Relaxed crystal structures

TlBrCl (Fmm2), relaxed in r2SCAN+rVV10:
{"group": "Fmm2", "cell": {"a": 9.58, "b": 10.404, "c": 8.349}, "sites": [["Tl", "4a", 0, 0, 0], ["Tl", "4a", 0, 0, 0.4918], ["Br", "8c", 0, 0.2078, 0.1666], ["Cl", "8d", 0.2009, 0, 0.8128]]}

Nb3TeBr3Cl4 (P3m1), relaxed in r2SCAN+rVV10:
{"group": "P3m1", "cell": {"a": 7.053, "c": 6.598}, "sites": [["Nb", "3d", 0.1373, 0.8627, 0], ["Te", "1a", 0, 0, 0.3189], ["Br", "3d", 0.5017, 0.4983, 0.2177], ["Cl", "1b", "1/3", "2/3", 0.801], ["Cl", "3d", 0.8346, 0.1654, 0.765]]}

Na2MgBr2Cl2 (Cmmm), relaxed in r2SCAN+rVV10:
{"group": "Cmmm", "cell": {"a": 7.752, "b": 11.561, "c": 3.862}, "sites": [["Na", "4e", 0.25, 0.25, 0], ["Mg", "2c", 0.5, 0, 0.5], ["Br", "4g", 0.2586, 0, 0], ["Cl", "4j", 0, 0.2826, 0.5]]}

K2TeBr2Cl4 (I4/m), relaxed in r2SCAN+rVV10:
{"group": "I4/m", "cell": {"a": 7.069, "c": 10.654}, "sites": [["K", "4d", 0, 0.5, 0.25], ["Te", "2a", 0, 0, 0], ["Br", "4e", 0, 0, 0.2547], ["Cl", "8h", 0.1857, 0.3086, 0]]}

Tl2CdBr2Cl2 (Ama2), relaxed in r2SCAN+rVV10:
{"group": "Ama2", "cell": {"a": 10.735, "b": 10.367, "c": 7.842}, "sites": [["Tl", "4a", 0, 0, 0], ["Tl", "4b", 0.25, 0.2184, 0.4658], ["Cd", "4b", 0.25, 0.2909, 0.971], ["Br", "8c", 0.0462, 0.2987, 0.1505], ["Cl", "4b", 0.25, 0.079, 0.8156], ["Cl", "4b", 0.25, 0.4651, 0.7541]]}

Tl2CdBr2Cl2 (I4/mmm), relaxed in r2SCAN+rVV10:
{"group": "I4/mmm", "cell": {"a": 5.132, "c": 16.404}, "sites": [["Cd", "2a", 0, 0, 0], ["Cl", "4c", 0, 0.5, 0], ["Br", "4e", 0, 0, 0.1676], ["Tl", "4e", 0, 0, 0.3628]]}

NbBrCl4 (P-1), relaxed in r2SCAN+rVV10:
{"group": "P-1", "cell": {"a": 6.169, "b": 6.745, "c": 9.262, "alpha": 108.71, "beta": 90.94, "gamma": 115.57}, "sites": [["Nb", "2i", 0.1118, 0.2285, 0.2304], ["Br", "2i", 0.2617, 0.1929, 0.9533], ["Cl", "2i", 0.0749, 0.8125, 0.5643], ["Cl", "2i", 0.1119, 0.6104, 0.8456], ["Cl", "2i", 0.3065, 0.0091, 0.2511], ["Cl", "2i", 0.4517, 0.5808, 0.3391]]}

Na2MgBr2Cl2 (Pbam), relaxed in r2SCAN+rVV10:
{"group": "Pbam", "cell": {"a": 6.963, "b": 12.537, "c": 3.84}, "sites": [["Mg", "2a", 0, 0, 0], ["Na", "4h", 0.0683, 0.335, 0.5], ["Cl", "4h", 0.2356, 0.039, 0.5], ["Br", "4g", 0.3744, 0.3033, 0]]}

K2TeBr2Cl4 (P21/c), relaxed in r2SCAN+rVV10:
{"group": "P2_1/n", "cell": {"a": 7.001, "b": 7.572, "c": 10.183, "beta": 91.04}, "sites": [["Te", "2a", 0, 0, 0], ["K", "4e", 0.957, 0.4287, 0.2452], ["Br", "4e", 0.0742, 0.0063, 0.2617], ["Cl", "4e", 0.1861, 0.2868, 0.9675], ["Cl", "4e", 0.6984, 0.1823, 0.0377]]}
